Relaxed point defects in TiNbC2 (R-3m)

Each is one defect in a periodic cell, named by the atoms that it adds and removes. Nearby atoms may have rearranged, and its site needn't be the most stable one. Unless it was free, the lattice is the bulk crystal's, which may come from another functional.

In in place of one Ti atom (C30InNb15Ti14), relaxed in r2SCAN:
60
Lattice="4.6795 -6.304 -5.0814 3.1197 -7.2046 5.0814 -7.7992 -0.9006 -5.0814" pbc="T T T"
Nb -1.559 -8.104 -7.608
Nb -3.116 -5.398 -7.604
C -1.558 -9.905 -6.323
C -3.12 -7.206 -6.318
C -0.001 -7.207 -6.32
C -4.682 -4.503 -6.324
Ti 1.568 -11.691 -5.078
Ti 0.006 -9.006 -5.088
Ti -4.676 -6.307 -5.082
Ti -1.56 -6.303 -5.077
Ti 1.543 -6.305 -5.076
Ti -3.117 -3.601 -5.09
C -4.695 -2.693 -3.862
C 1.626 -13.468 -3.782
C 0.015 -10.816 -3.85
C 3.121 -10.808 -3.837
C 4.674 -8.18 -3.779
C -1.554 -8.106 -3.844
C 1.562 -8.107 -3.837
C -3.12 -5.402 -3.846
C -0.003 -5.406 -3.833
C 3.057 -5.37 -3.775
C -1.563 -2.702 -3.846
Nb -1.534 -9.919 -2.569
Nb -3.11 -7.199 -2.557
Nb -4.679 -4.479 -2.571
Nb -3.142 -1.812 -2.571
Nb 3.142 -12.598 -2.51
Nb 1.566 -9.909 -2.54
Nb 4.679 -9.93 -2.51
Nb 0 -7.205 -2.541
Nb 3.11 -7.21 -2.525
Nb -1.566 -4.501 -2.542
Nb 1.534 -4.491 -2.513
C -3.057 -9.039 -1.306
C -4.674 -6.229 -1.302
C -1.626 -0.941 -1.299
C 1.563 -11.707 -1.235
C 4.695 -11.716 -1.219
C 0.003 -9.003 -1.248
C 3.12 -9.007 -1.235
C -1.562 -6.302 -1.245
C 1.554 -6.303 -1.238
C -3.121 -3.601 -1.245
C -0.015 -3.594 -1.232
Ti 3.117 -10.808 0.009
Ti 6.234 -10.797 0
Ti -1.543 -8.104 -0.005
Ti 1.56 -8.106 -0.004
Ti 4.676 -8.102 0.001
Ti -0.006 -5.404 0.007
Ti -1.568 -2.718 -0.003
Ti 1.565 -2.711 0
In 0 0 0
C 4.682 -9.907 1.243
C 0.001 -7.202 1.238
C 3.12 -7.204 1.237
C 1.558 -4.504 1.242
Nb 3.116 -9.011 2.522
Nb 1.559 -6.305 2.526

In in place of one Nb atom (C30InNb14Ti15), relaxed in r2SCAN:
60
Lattice="4.6795 -6.304 -5.0814 3.1197 -7.2046 5.0814 -7.7992 -0.9006 -5.0814" pbc="T T T"
Nb -1.563 -8.103 -7.621
Nb -3.117 -5.406 -7.623
C -1.56 -9.906 -6.325
C -3.119 -7.204 -6.315
C 0.004 -7.205 -6.327
C -4.679 -4.504 -6.326
Ti 0.025 -9.018 -5.104
Ti -4.676 -6.307 -5.082
Ti -1.556 -6.3 -5.084
Ti 1.56 -6.304 -5.081
Ti 4.676 -6.308 -5.079
Ti -3.122 -3.58 -5.105
C -1.498 -8.139 -3.882
C -3.116 -5.333 -3.88
C 1.559 -13.51 -3.848
C 0.001 -10.808 -3.838
C 3.123 -10.806 -3.835
C 1.565 -8.105 -3.843
C 4.68 -8.108 -3.835
C 0 -5.402 -3.844
C 3.116 -5.404 -3.835
C -4.68 -2.701 -3.836
C -1.562 -2.701 -3.84
Nb 3.118 -12.609 -2.544
Nb -1.563 -9.9 -2.541
Nb 1.559 -9.905 -2.548
Nb 4.68 -9.908 -2.533
In -3.12 -7.205 -2.541
Nb -0.002 -7.203 -2.547
Nb 3.121 -7.204 -2.537
Nb -4.677 -4.51 -2.541
Nb -1.563 -4.504 -2.539
Nb 1.554 -4.502 -2.533
Nb -3.114 -1.802 -2.548
C 1.559 -11.705 -1.246
C 4.675 -11.708 -1.239
C -3.124 -9.076 -1.201
C -0.007 -9.002 -1.249
C 3.116 -9.006 -1.246
C -4.741 -6.271 -1.199
C -1.498 -6.267 -1.202
C 1.562 -6.303 -1.244
C -3.112 -3.606 -1.243
C 0.002 -3.603 -1.242
C -1.56 -0.902 -1.238
Ti 3.113 -10.807 0.002
Ti 6.215 -10.794 0.023
Ti -1.564 -8.103 0.001
Ti 1.537 -8.113 -0.023
Ti 4.676 -8.105 -0.002
Ti -3.117 -5.404 0.002
Ti 0.023 -5.396 0.023
Ti -1.553 -2.702 -0.002
Ti 1.562 -2.724 0.024
C 4.672 -9.903 1.243
C -0.002 -7.206 1.244
C 3.058 -7.242 1.202
C 1.566 -4.507 1.249
Nb 3.123 -9.005 2.539
Nb 1.562 -6.305 2.547

In in place of one C atom (C29InNb15Ti15), relaxed in r2SCAN:
60
Lattice="4.6795 -6.304 -5.0814 3.1197 -7.2046 5.0814 -7.7992 -0.9006 -5.0814" pbc="T T T"
Nb -1.419 -8.178 -7.77
Nb -3.111 -5.246 -7.777
C -1.563 -9.919 -6.324
C 0.012 -7.195 -6.33
C -4.684 -4.494 -6.308
In -3.126 -7.2 -6.092
Ti -0.005 -9.003 -5.082
Ti 1.606 -6.296 -5.126
Ti -3.119 -3.609 -5.078
Ti -1.282 -6.156 -4.942
C 1.564 -13.507 -3.862
C 0.003 -10.772 -3.879
C -1.555 -8.107 -3.854
C 1.533 -8.123 -3.879
C 4.674 -8.101 -3.854
C -3.112 -5.401 -3.854
C 3.127 -5.408 -3.856
C -4.642 -2.713 -3.878
C 3.112 -10.808 -3.845
C 0.065 -5.368 -3.794
C -1.558 -2.703 -3.835
Nb 2.983 -7.29 -2.691
Nb -3.119 -7.206 -2.592
Nb 3.12 -12.613 -2.548
Nb -1.554 -9.897 -2.507
Nb 1.576 -9.917 -2.524
Nb 4.666 -9.899 -2.537
Nb -0.013 -7.211 -2.499
Nb -4.669 -4.503 -2.515
Nb -1.568 -4.489 -2.516
Nb 1.573 -4.51 -2.519
Nb -3.105 -1.793 -2.543
C 4.687 -11.713 -1.252
C -3.123 -8.997 -1.257
C -4.672 -6.308 -1.261
C -1.559 -0.901 -1.253
C 1.579 -11.707 -1.241
C 0.001 -9.006 -1.24
C 3.112 -9.014 -1.227
C -1.569 -6.306 -1.247
C 1.547 -6.305 -1.223
C -3.12 -3.603 -1.248
C -0.015 -3.594 -1.242
Ti 3.114 -10.804 -0.011
Ti 6.252 -10.846 -0.037
Ti -4.675 -8.101 -0.014
Ti -1.55 -8.087 -0.017
Ti 1.562 -8.098 -0.001
Ti -3.098 -5.407 -0.029
Ti -0.052 -5.406 0.001
Ti -1.558 -2.72 -0.031
Ti 1.525 -2.673 -0.03
Ti 4.688 -8.416 0.142
Ti 2.838 -5.243 0.137
C -0.003 -7.208 1.238
C 3.115 -7.208 1.231
C 4.682 -9.983 1.284
C 1.482 -4.463 1.281
Nb 1.548 -6.318 2.542
Nb 3.092 -9.002 2.556
